Relaxed structures: HfRh on amorphous HfO2

The learned potential PET-MAD made the oxide and the electrode by melting and quenching. DFT then relaxed the atoms toward forces of 0.1 eV/Å.

A periodic stack of oxide and electrode (Hf76O84Rh33), relaxed in r2SCAN:
193
Lattice="10.5 0 0 0 10.5 0 0 0 25.8937" pbc="T T T"
Hf 1.471 1.091 0.25
Hf 2.382 4.732 0.203
Hf 8.398 0.432 0.328
Hf 6.208 3.76 0.344
O 8.017 4.939 0.304
O 9.948 1.736 0.769
Hf 0.412 7.998 0.789
O 6.621 0.065 1.033
O 1.568 9.65 1.148
O 1.731 6.469 1.197
O 9.262 9.378 1.317
O 10.255 4.364 1.448
O 7.436 7.315 1.634
O 4.251 9.982 1.693
O 5.675 2.362 1.834
O 6.177 4.953 1.995
O 2.488 4.212 2.186
O 1.645 1.59 2.272
Hf 8.474 5.435 2.289
O 9.987 6.998 2.382
Hf 9.959 2.596 2.738
O 8.117 3.421 2.771
Hf 5.673 0.478 2.905
Hf 2.596 10.065 2.999
Hf 1.085 5.676 3.06
Hf 8.375 8.475 3.08
O 9.245 0.893 3.35
Hf 6.072 3.583 3.473
O 6.821 9.508 3.578
O 3.741 1.107 3.718
Hf 2.622 2.862 3.663
O 9.872 4.811 3.974
O 7.924 6.612 3.954
O 0.944 9.715 4.069
O 1.57 7.163 4.195
O 3.729 8.935 4.202
O 6.416 1.755 4.381
O 4.3 3.724 4.45
O 0.663 2.314 4.603
O 1.85 4.542 4.622
Hf 10.178 0.476 5.103
O 9.287 8.808 5.098
O 6.806 4.308 5.222
Hf 8.38 5.529 5.586
Hf 0.781 8.125 5.685
Hf 4.305 8.196 5.903
O 8.359 0.6 6.04
O 9.021 3.489 6.104
Hf 0.55 3.949 6.088
Hf 7.289 2.345 6.183
O 4.953 6.318 6.209
O 10.372 6.105 6.397
O 5.823 9.342 6.43
Hf 4.302 4.389 6.463
O 0.926 10.045 6.493
O 7.595 7.059 6.668
Hf 7.817 9.152 6.689
O 2.512 7.813 6.847
O 2.465 3.616 6.857
O 5.462 2.865 7.021
Hf 6.183 6.459 8.142
Rh 8.434 4.162 8.177
Hf 1.217 0.053 8.411
Rh 10.23 2.145 8.538
Hf 9.774 6.465 8.464
Rh 5.399 8.998 8.543
Rh 7.601 0.751 8.725
Rh 9.433 9.051 8.802
Rh 3.653 0.598 8.94
Hf 2.17 3.211 8.865
Hf 3.072 7.609 8.858
Hf 6.097 3.308 8.979
Rh 4.078 5.168 9.335
Rh 1.315 5.626 10.138
Hf 7.397 8.402 10.265
Rh 1.102 8.616 10.319
Rh 7.739 5.668 10.385
Hf 9.835 3.886 10.507
Hf 9.225 0.801 10.667
Rh 4.291 2.546 10.745
Hf 6.126 0.583 10.787
Rh 1.349 1.361 10.893
Rh 4.942 7.897 11.131
Hf 3.308 10.041 11.208
Rh 7.356 2.908 11.52
Hf 9.739 7.038 11.589
Hf 5.328 5.063 11.664
Hf 2.18 3.545 12.023
Hf 2.603 6.996 12.022
Rh 8.379 9.458 12.551
Hf 0.461 9.701 12.663
Rh 7.016 6.934 12.874
Rh 10.293 2.494 13.037
Rh 0.628 5.532 13.068
Hf 4.762 1.876 13.225
Hf 8.553 4.747 13.324
Hf 5.852 9.443 13.496
Hf 7.939 1.33 13.666
Rh 3.202 9.09 13.729
Rh 3.457 4.787 13.794
Rh 6.149 3.98 14.11
Hf 4.763 6.822 14.317
Hf 1.93 0.838 14.64
Hf 8.552 7.855 14.818
Hf 1.335 7.787 14.979
Hf 1.017 3.875 15.118
Rh 10.048 10.133 15.127
Rh 3.508 2.717 15.458
Rh 8.794 3.239 15.515
Rh 9.996 5.961 15.753
Rh 7.236 10.162 15.825
Rh 4.449 10.484 15.853
Hf 5.941 2.134 16.123
Hf 7.04 5.149 16.322
Rh 6.253 7.621 16.369
Rh 3.438 7.713 16.548
Hf 3.823 5.175 16.681
Rh 0.561 1.824 16.814
Rh 1.917 9.792 17.045
Hf 8.628 1.247 17.22
Hf 9.844 9.105 17.565
Hf 9.761 4.292 17.735
Hf 3.097 1.58 17.803
Rh 1.952 4.062 18.043
Hf 1.324 6.716 17.979
Rh 4.979 3.489 18.168
Hf 5.032 9.075 18.153
O 7.755 4.973 18.289
O 8.551 8.26 19.031
O 7.859 1.671 19.143
Hf 7.24 6.78 19.055
O 10.232 6.122 19.351
O 5.431 7.282 19.583
O 6.183 10.068 19.599
O 9.465 3.641 19.73
Hf 1.936 9.801 19.665
O 3.323 1.048 19.833
O 10.372 9.638 19.759
Hf 7.348 3.526 19.863
O 1.688 7.69 19.966
Hf 8.261 10.364 20.064
O 3.792 9.034 20.195
O 5.308 3.334 20.332
Hf 0.634 4.446 20.356
Hf 3.73 6.942 20.566
Hf 10.079 7.779 20.576
O 7.394 5.574 20.78
Hf 3.426 2.99 20.854
O 2.768 5.112 20.989
Hf 4.944 10.464 21.16
O 8.257 8.707 21.389
O 1.25 2.808 21.472
O 9.293 0.875 21.559
O 1.685 10.335 21.779
O 7.551 3.268 21.899
O 6.828 0.471 21.968
O 0.38 5.78 21.991
O 4.143 1.507 22.228
O 5.083 6.138 22.217
O 5.32 8.891 22.433
Hf 0.373 1.332 22.495
O 2.865 7.401 22.486
O 0.038 8.255 22.521
Hf 6.927 5.117 22.745
O 3.185 3.685 23.021
Hf 2.215 5.415 22.99
Hf 7.245 9.157 23.021
Hf 7.573 1.89 23.38
O 7.848 7.194 23.431
Hf 1.777 9.062 23.417
Hf 9.938 6.668 23.724
O 9.633 2.35 23.793
O 8.735 4.906 23.797
O 6.101 3.407 23.875
Hf 4.619 7.275 23.852
Hf 4.297 2.397 24.098
O 0.94 0.255 24.297
O 8.273 10.402 24.305
O 5.764 0.923 24.396
O 0.727 5.133 24.547
O 3.553 8.986 24.535
O 5.938 5.817 24.727
O 3.232 6.004 24.658
O 0.993 7.804 24.745
O 6.1 8.49 24.955
Hf 9.691 3.729 25.32
O 3.391 1.09 25.429
O 7.766 2.434 25.551
O 1.39 3.034 25.567
Hf 7.357 6.932 25.621
O 9.333 7.171 25.595
Hf 4.871 10.12 25.675
O 4.2 3.736 25.761

A periodic stack of oxide and electrode (Hf76O84Rh33), relaxed in r2SCAN:
193
Lattice="10.5 0 0 0 10.5 0 0 0 25.8647" pbc="T T T"
O 7.281 1.123 0.048
O 10.297 0.266 0.087
Hf 3.322 2.114 0.115
Hf 8.774 5.586 0.135
O 1.746 6.176 0.104
Hf 6.709 3.009 0.618
O 4.797 8.465 0.731
Hf 5.831 10.31 0.702
O 8.784 3.602 0.838
Hf 5.94 6.476 1.081
O 3.999 6.03 1.336
O 10.19 8.299 1.256
O 7.571 9.329 1.283
O 2.627 0.624 1.425
O 2.257 8.461 1.441
O 5.2 1.773 1.499
O 10.27 5.461 1.454
Hf 0.443 3.545 1.596
Hf 0.797 10.104 1.748
O 2.619 3.176 1.794
O 7.89 6.305 2.032
O 5.966 4.53 2.197
Hf 1.041 6.827 2.153
O 0.383 1.676 2.419
O 7.496 2.322 2.618
Hf 8.576 8.272 2.635
O 5.248 10.186 2.705
Hf 4.011 8.601 2.778
Hf 3.702 4.824 2.936
O 5.743 7.494 2.906
O 9.592 10.101 3.004
O 1.449 4.776 3.116
Hf 2.64 1.589 3.36
Hf 7.673 4.457 3.379
O 2.744 6.89 3.456
Hf 5.761 1.638 3.58
Hf 9.099 1.436 3.715
O 4.174 3.005 3.727
O 9.569 3.557 3.705
O 10.146 7.211 3.682
O 1.789 10.093 3.724
O 7.76 8.523 4.433
O 4.846 5.622 4.474
O 7.314 0.726 4.635
O 4.103 0.792 4.678
O 1.516 2.203 4.828
O 6.59 3.401 4.759
O 7.555 5.898 4.804
O 4.328 8.452 4.849
Hf 0.856 4.05 5.003
Hf 6.067 7.386 4.988
O 9.748 0.799 5.528
Hf 3.042 6.87 5.509
O 2.516 4.942 5.571
Hf 9.161 7.076 5.602
Hf 0.943 9.906 5.625
O 10.089 5.285 5.942
O 1.556 8.038 5.852
Hf 5.457 4.393 6.116
O 9.724 8.921 6.186
Hf 8.021 10.1 6.261
Hf 4.163 0.717 6.649
O 4.795 6.576 6.656
O 7.339 7.93 6.68
O 4.638 2.671 6.826
O 2.271 0.043 6.963
O 5.984 10.482 7.024
Rh 9.496 1.869 7.447
Hf 9.355 4.379 7.659
Hf 6.846 2.055 8.277
Rh 6.758 4.685 8.47
Hf 7.907 7.105 8.497
Hf 3.659 3.26 8.733
Hf 4.664 6.279 8.691
Rh 0.978 3.241 9.106
Hf 5.788 9.682 9.105
Rh 8.292 10.46 9.111
Hf 2.429 0.117 9.154
Rh 10.337 8.038 9.226
Rh 8.539 3.003 9.933
Rh 3.452 8.361 9.907
Rh 2.561 5.489 9.952
Hf 10.347 1.119 10.218
Rh 4.684 1.414 10.192
Hf 10.396 5.583 10.337
Rh 6.094 7.389 10.482
Hf 8.496 8.601 10.97
Hf 5.884 3.795 11.066
Rh 7.908 5.593 11.229
Hf 1.242 8.289 11.382
Hf 7.33 1.004 11.474
Hf 2.151 3.197 11.53
Rh 2.536 0.166 11.818
Hf 4.022 6.198 12.04
Hf 4.907 9.17 12.076
Hf 8.971 3.546 12.412
Rh 1.368 5.657 12.687
Rh 0.252 1.547 12.78
Hf 4.614 1.608 12.952
Rh 6.976 7.539 13.136
Rh 9.413 9.445 13.125
Hf 9.452 6.47 13.377
Rh 4.031 4.116 13.472
Rh 2.892 7.856 13.542
Rh 6.795 2.715 13.763
Rh 6.677 10.24 13.899
Hf 1.316 9.963 14.142
Rh 2.495 1.939 14.395
Hf 6.368 5.248 14.424
Hf 8.843 1.248 14.545
Hf 0.761 3.787 14.459
Rh 3.907 10.099 14.46
Rh 8.834 4.481 15.108
Rh 0.499 7.572 15.156
Hf 5.232 7.996 15.187
Hf 2.866 5.951 15.412
Hf 8.366 8.576 15.425
Hf 5.41 0.924 16.049
Rh 4.948 3.472 15.962
Rh 0.06 10.215 16.347
Rh 10.233 2.381 16.576
Rh 2.305 3.824 16.613
Rh 7.416 6.511 16.672
Rh 7.818 0.173 16.848
Hf 2.299 1.077 16.933
Hf 7.589 2.969 16.979
Hf 10.371 5.601 17.035
Rh 3.962 9.405 17.189
Hf 1.599 8.376 17.443
Hf 5.397 5.388 17.674
Rh 9.57 8.033 17.811
Rh 3.009 6.345 17.944
Hf 6.266 8.939 18.146
Hf 9.547 10.471 18.758
O 2.282 1.593 18.902
O 7.49 2.515 18.867
Hf 0.721 3.075 18.873
O 10.198 4.925 19.059
O 6.515 5.058 19.44
Hf 8.166 6.439 19.439
O 5.647 10.266 19.734
Hf 3.782 0.65 19.93
O 10.141 1.686 19.889
O 6.988 8.007 19.897
O 4.69 2.548 20.053
O 1.792 3.968 20.304
Hf 6.575 3.23 20.43
Hf 1.042 5.985 20.419
O 8.864 10.11 20.795
O 3.088 6.016 21.024
O 9.359 6.387 21.13
Hf 6.752 9.573 21.24
O 8.464 3.588 21.265
O 3.244 9.683 21.328
Hf 3.443 3.67 21.44
O 1.169 7.834 21.521
O 7.226 1.408 21.728
Hf 9.247 1.607 21.665
O 3.106 1.702 21.775
O 5.387 4.12 22.012
Hf 3.247 7.724 22.062
O 5.344 7.956 22.199
Hf 10.085 8.912 22.202
O 0.735 5.133 22.329
O 0.365 0.325 22.51
O 8.018 8.476 22.527
O 5.449 0.049 22.583
Hf 9.171 4.919 22.561
Hf 3.523 0.223 23.161
O 9.982 2.853 23.172
O 7.312 5.662 23.218
O 3.217 3.993 23.477
O 2.713 6.551 23.689
Hf 6.668 7.539 23.674
O 8.741 0.506 23.805
Hf 6.75 1.018 23.835
Hf 5.436 4.531 23.995
O 3.15 8.925 23.994
O 10.143 8.58 24.114
O 6.715 2.972 24.23
Hf 1.526 5.003 24.204
Hf 0.258 1.399 24.302
O 2.245 1.188 24.451
O 9.943 5.293 24.454
O 6.723 9.482 24.678
O 5.114 6.577 24.818
O 4.726 0.8 24.948
Hf 8.773 9.391 25.323
O 7.918 7.377 25.407
O 1.119 3.188 25.528
Hf 3.233 7.476 25.462
O 4.678 3.571 25.633
O 6.826 4.992 25.737

A periodic stack of oxide and electrode (Hf76O84Rh33), relaxed in r2SCAN:
193
Lattice="10.5 0 0 0 10.5 0 0 0 26.1147" pbc="T T T"
O 5.249 3.514 0.084
O 0.39 5.845 0.227
O 4.554 9.139 0.182
Hf 0.629 3.88 0.26
Hf 0.857 0.399 0.527
O 0.53 8.925 0.497
Hf 4.295 5.483 0.612
O 6.347 5.834 0.591
O 3.051 7.16 0.65
O 7.032 8.795 0.738
O 9.009 0.267 0.776
Hf 7.359 3.987 0.971
Hf 3.59 2.584 1.167
O 5.095 0.977 1.317
O 9.112 7.41 1.359
Hf 0.793 7.255 1.61
O 9.562 3.633 1.759
O 1.653 3.349 1.934
Hf 7.195 7.153 1.969
Hf 3.844 8.848 2.134
O 2.252 10.149 2.055
O 4.122 4.384 2.228
O 0.273 1.107 2.315
O 7.106 2.386 2.265
Hf 8.761 1.224 2.627
O 7.364 5.128 2.726
O 5.299 7.41 2.766
O 2.487 7.628 3.005
O 3.713 2.016 3.143
O 0.495 5.999 3.164
O 7.293 10.489 3.315
Hf 5.606 1.208 3.357
O 0.094 8.591 3.378
Hf 0.241 3.884 3.499
O 4.58 9.882 3.679
Hf 1.012 10.402 3.779
O 7.678 7.65 3.963
O 9.015 2.735 4.108
Hf 3.76 3.779 4.197
O 9.498 0.266 4.465
O 1.942 4.537 4.519
O 5.774 3.066 4.556
Hf 7.572 4.218 4.565
Hf 9.719 7.149 4.577
O 0.926 1.928 4.689
O 9.383 5.13 4.724
O 4.279 5.615 4.684
Hf 2.362 6.57 4.684
Hf 5.695 7.046 4.855
Hf 7.706 9.745 5.245
O 2.418 10.436 5.247
O 5.814 0.668 5.431
O 3.78 7.839 5.454
O 6.8 5.629 5.81
O 0.837 7.164 5.805
Hf 4.277 9.747 5.847
O 6.114 8.685 5.93
Hf 9.576 1.89 5.969
O 9.078 8.467 6.048
O 3.608 3.013 6.074
Hf 2.051 1.65 6.439
O 7.879 3.271 6.415
O 8.076 0.636 6.656
Hf 5.394 2.288 6.699
O 0.465 3.149 6.768
O 3.935 0.831 7.177
Hf 7.433 4.782 7.849
Hf 10.234 8.334 7.781
Rh 0.579 0.448 8.422
Rh 2.4 8.703 8.35
Hf 8.224 0.982 8.671
Hf 0.307 3.08 8.78
Rh 9.685 5.781 8.933
Rh 4.692 5.614 9.011
Rh 5.655 3.07 9.096
Hf 1.843 6.194 9.167
Rh 7.273 7.499 9.249
Hf 3.645 0.884 9.272
Rh 2.82 3.687 9.551
Rh 6.128 10.277 9.641
Hf 4.577 8.083 9.827
Rh 9.133 9.373 9.904
Rh 8.466 3.424 10.068
Hf 1.468 9.285 10.737
Hf 6.63 5.713 10.779
Rh 1.693 1.545 10.966
Hf 9.508 6.892 11.217
Hf 6.322 1.809 11.306
Hf 9.751 1.036 11.428
Hf 0.76 4.174 11.55
Hf 3.71 5.284 11.471
Rh 4.008 10.367 11.662
Rh 1.589 6.779 11.755
Hf 7.059 9.172 11.796
Rh 4.994 7.669 12.497
Hf 8.297 3.796 12.683
Rh 5.464 3.87 12.713
Rh 9.644 8.963 12.755
Hf 3.358 2.226 12.865
Rh 8.145 1.035 13.405
Rh 1.649 0.179 13.499
Rh 0.143 2.586 13.537
Rh 2.369 4.681 13.749
Hf 7.619 6.787 13.745
Hf 1.518 8.177 13.979
Hf 4.229 9.702 14.223
Hf 10.45 5.363 14.538
Hf 4.554 6.107 14.466
Rh 7.068 9.296 14.515
Hf 6.136 1.842 14.728
Rh 6.862 4.582 14.851
Hf 9.9 10.407 15.063
Rh 9.633 7.699 15.26
Rh 4.261 3.521 15.446
Hf 1.714 2.377 15.644
Hf 8.97 2.929 15.646
Rh 1.606 6.872 16.17
Rh 3.948 7.946 16.211
Rh 5.356 10.295 16.545
Hf 7.472 8.111 16.764
Rh 8.414 5.377 16.913
Rh 6.606 3.173 17.144
Hf 3.331 5.168 17.119
Rh 0.645 4.299 17.202
Hf 1.988 9.624 17.199
Rh 10.38 1.466 17.313
Rh 5.859 6.091 17.322
Hf 4.172 1.826 17.52
Rh 9.735 9.369 17.495
Hf 7.528 0.779 17.569
Hf 10.286 6.739 18.003
Hf 5.027 8.562 18.544
Hf 9.024 3.519 18.604
O 3.58 4.727 19.184
O 2.385 9.673 19.351
O 3.713 1.751 19.579
O 7.523 0.889 19.708
Hf 1.714 4.526 19.722
O 1.226 6.465 19.703
Hf 5.372 5.48 19.776
O 9.456 7.706 19.836
Hf 8.77 9.822 20.026
O 5.26 9.944 20.196
O 6.171 3.582 20.284
O 4.609 7.423 20.303
Hf 0.978 8.355 20.301
Hf 5.624 1.468 20.364
O 1.11 2.669 20.395
Hf 2.032 0.907 20.579
O 9.135 3.395 20.625
O 0.118 10.275 20.738
O 6.857 5.827 21.308
O 7.711 8.834 21.416
Hf 8.527 7.087 21.597
Hf 4.211 8.944 21.583
Hf 7.51 3.71 21.825
O 3.599 0.496 21.945
O 1.64 4.676 21.867
O 2.242 8.699 21.87
O 10.403 7.751 22.11
Hf 0.136 3.283 22.202
O 4.226 5.443 22.243
O 6.277 2.051 22.309
O 9.252 5.042 22.463
O 1.327 1.612 22.697
O 8.919 2.411 23.053
Hf 5.837 6.227 23.194
O 4.943 8.198 23.302
O 6.562 4.355 23.588
Hf 2.735 4.981 23.577
O 7.77 6.807 23.593
Hf 0.81 8.599 23.633
O 3.683 3.047 23.728
Hf 2.911 1.127 23.842
O 2.038 6.973 24.061
Hf 5.645 2.679 24.22
O 0.646 4.289 24.156
Hf 9.494 5.68 24.391
O 2.497 9.637 24.381
O 4.904 0.76 24.5
O 10.334 10.218 24.581
Hf 8.912 1.256 24.663
O 4.453 6.069 24.726
O 9.879 7.636 24.68
O 7.709 10.047 24.699
Hf 3.607 8.02 24.916
O 7.158 1.961 25.501
O 8.616 4.454 25.599
O 10.423 2.077 25.705
O 2.488 1.463 25.92
O 2.754 4.326 25.916
Hf 6.105 10.471 25.948
Hf 8.945 8.9 25.985

A periodic stack of oxide and electrode (Hf76O84Rh33), relaxed in r2SCAN:
193
Lattice="10.5 0 0 0 10.5 0 0 0 26.1544" pbc="T T T"
O 4.452 0.44 0.296
Hf 5.537 7.018 0.271
O 1.683 0.391 0.513
O 9.636 7.621 0.818
O 6.744 8.65 0.847
O 1.856 8.052 0.869
O 4.396 3.551 1.002
O 6.767 1.032 1.085
O 1.875 4.941 1.234
O 6.971 5.697 1.318
O 4.244 8.623 1.265
O 9.506 4.919 1.532
O 4.131 6.199 1.56
O 10.404 2.042 1.74
O 9.2 9.902 1.766
Hf 5.464 10.104 2.054
Hf 8.412 1.303 2.338
O 2.309 2.838 2.356
Hf 2.012 0.926 2.518
O 7.573 3.131 2.451
Hf 0.484 3.915 2.461
Hf 3.555 4.468 2.658
Hf 3.111 7.716 2.706
O 3.874 0.591 2.805
Hf 10.162 8.247 2.75
Hf 7.929 4.998 3.012
O 1.19 6.941 3.203
O 1.263 9.619 3.234
O 6.985 0.047 3.385
O 8.918 6.818 3.515
O 4.626 8.793 3.715
O 9.579 3.899 4.042
O 1.771 4.49 3.996
O 3.712 6.207 3.98
O 9.241 0.982 4.163
O 4.386 3.729 4.392
O 1.571 1.431 4.569
O 6.93 5.674 4.721
O 9.828 8.78 4.88
Hf 1.744 6.273 5.122
O 2.359 8.21 5.179
Hf 7.657 10.44 5.233
Hf 1.029 10.014 5.281
Hf 2.589 3.108 5.496
Hf 5.015 5.454 5.529
Hf 8.539 7.123 5.526
Hf 9.524 2.488 5.561
O 7.218 8.526 5.564
O 7.541 2.032 5.695
Hf 4.298 9.12 5.668
O 5.633 0.244 5.767
O 10.474 6.163 6.077
O 2.968 5.053 6.234
O 0.744 3.41 6.325
O 10.201 0.617 6.466
O 4.744 7.275 6.472
O 2.722 10.244 6.459
O 3.809 2.157 6.725
Hf 5.877 2.202 6.838
O 5.815 4.272 6.945
Hf 0.012 4.777 7.673
Rh 5.842 10.239 7.869
Hf 3.365 0.621 8.235
Hf 10.39 1.079 8.449
Hf 5.452 7.694 8.368
Rh 8.093 7.03 8.621
Rh 8.801 3.084 8.697
Hf 6.867 4.723 8.706
Rh 1.848 2.537 9.218
Rh 4.417 3.263 9.587
Rh 1.57 5.067 9.835
Hf 6.351 1.633 9.944
Hf 9.535 8.833 10.078
Rh 7.014 9.606 10.065
Rh 1.408 10.189 10.122
Rh 4.176 9.302 10.159
Hf 9.626 5.751 10.372
Rh 4.363 6.217 10.353
Hf 1.928 7.564 10.434
Rh 9.026 1.011 10.646
Hf 6.766 7.276 11.061
Hf 0.296 2.881 11.232
Rh 8.116 3.783 11.296
Hf 3.201 1.401 11.437
Hf 5.612 4.199 11.686
Rh 3.087 4.12 11.9
Rh 10.453 7.577 12.323
Rh 8.339 9.593 12.479
Hf 5.502 9.818 12.473
Rh 2.733 9.015 12.561
Hf 0.437 10.418 12.717
Hf 7.962 1.661 12.912
Hf 1.185 5.394 13.046
Hf 4.129 6.826 13.047
Rh 5.149 1.759 13.185
Hf 8.307 5.805 13.218
Rh 1.65 2.252 13.583
Rh 9.757 3.601 13.714
Rh 6.615 7.749 13.758
Rh 6.727 3.836 14.038
Hf 3.764 3.666 14.523
Hf 3.156 0.353 14.748
Hf 1.569 8.064 14.792
Hf 8.918 8.866 14.888
Rh 9.95 6.311 15.081
Rh 4.561 8.706 15.303
Hf 6.433 0.667 15.431
Hf 10.275 1.58 15.585
Hf 5.777 5.931 15.623
Rh 3.191 6.157 15.652
Hf 8.47 4.112 15.924
Hf 1.153 4.648 16.128
Rh 5.743 3.165 16.506
Rh 2.224 2.249 16.612
Rh 0.777 9.805 16.573
Rh 7.813 6.766 16.833
Rh 8.501 10.094 16.993
Rh 4.52 0.537 17.059
Rh 8.375 2.162 17.507
Hf 10.259 7.482 17.53
Hf 3.106 8.705 17.535
Hf 6.287 8.841 17.519
Hf 3.647 4.07 17.802
Rh 5.006 6.449 18.104
Rh 1.959 6.273 18.324
Hf 6.89 4.567 18.455
Hf 0.044 2.917 18.585
O 9.923 8.14 19.453
Hf 0.817 9.752 19.484
O 2.855 9.828 19.461
O 0.991 1.457 19.612
O 6.668 8.937 19.665
O 4.853 0.807 19.799
O 3.484 3.64 19.836
O 8.214 5.58 19.887
O 7.557 1.104 20.021
Hf 3.057 1.672 20.04
O 6.658 3.632 20.253
Hf 4.687 9.286 20.323
Hf 6.853 6.996 20.422
O 9.775 3.202 20.492
Hf 0.483 6.758 20.576
Hf 3.572 5.583 20.69
O 10.045 10.42 20.905
O 4.941 7.207 20.959
Hf 6.06 1.895 21.08
Hf 8.093 10.063 21.067
O 1.268 8.473 21.277
Hf 8.285 4.248 21.463
O 2.02 0.766 21.7
O 8.1 8.068 21.712
Hf 0.009 1.717 21.839
O 1.831 5.793 21.824
O 4.15 2.054 21.884
O 6.18 10.341 21.907
O 9.757 5.828 22.078
O 3.921 9.189 22.237
O 1.507 3.192 22.341
O 4.411 4.833 22.317
O 7.063 5.757 22.376
O 8.649 0.93 22.594
O 6.892 3.087 22.701
Hf 2.062 9.544 22.78
O 9.497 3.335 23.025
Hf 0.618 4.789 23.229
Hf 2.826 2.052 23.42
Hf 8.286 7.178 23.541
Hf 5.726 4.701 23.706
O 0.816 0.962 23.789
Hf 5.455 9.81 23.766
O 3.398 0.196 24.143
Hf 8.093 2.046 24.187
O 7.209 8.823 24.226
O 6.275 1.038 24.477
O 4.265 3.102 24.539
O 1.757 8.588 24.515
O 9.673 8.298 24.558
O 1.724 5.722 24.689
O 9.638 5.737 24.703
O 7.058 6.221 24.933
O 4.643 8.399 24.988
O 1.724 3.042 25.072
O 4.588 5.645 25.129
O 6.868 3.535 25.283
O 9.057 0.552 25.426
O 9.343 3.065 25.576
Hf 0.63 7.245 25.586
Hf 0.328 1.609 25.724
Hf 3.033 4.505 25.771
Hf 3.067 9.449 25.926
Hf 8.332 4.851 26.042
Hf 5.452 2.126 26.128
Hf 8.485 9.185 26.106
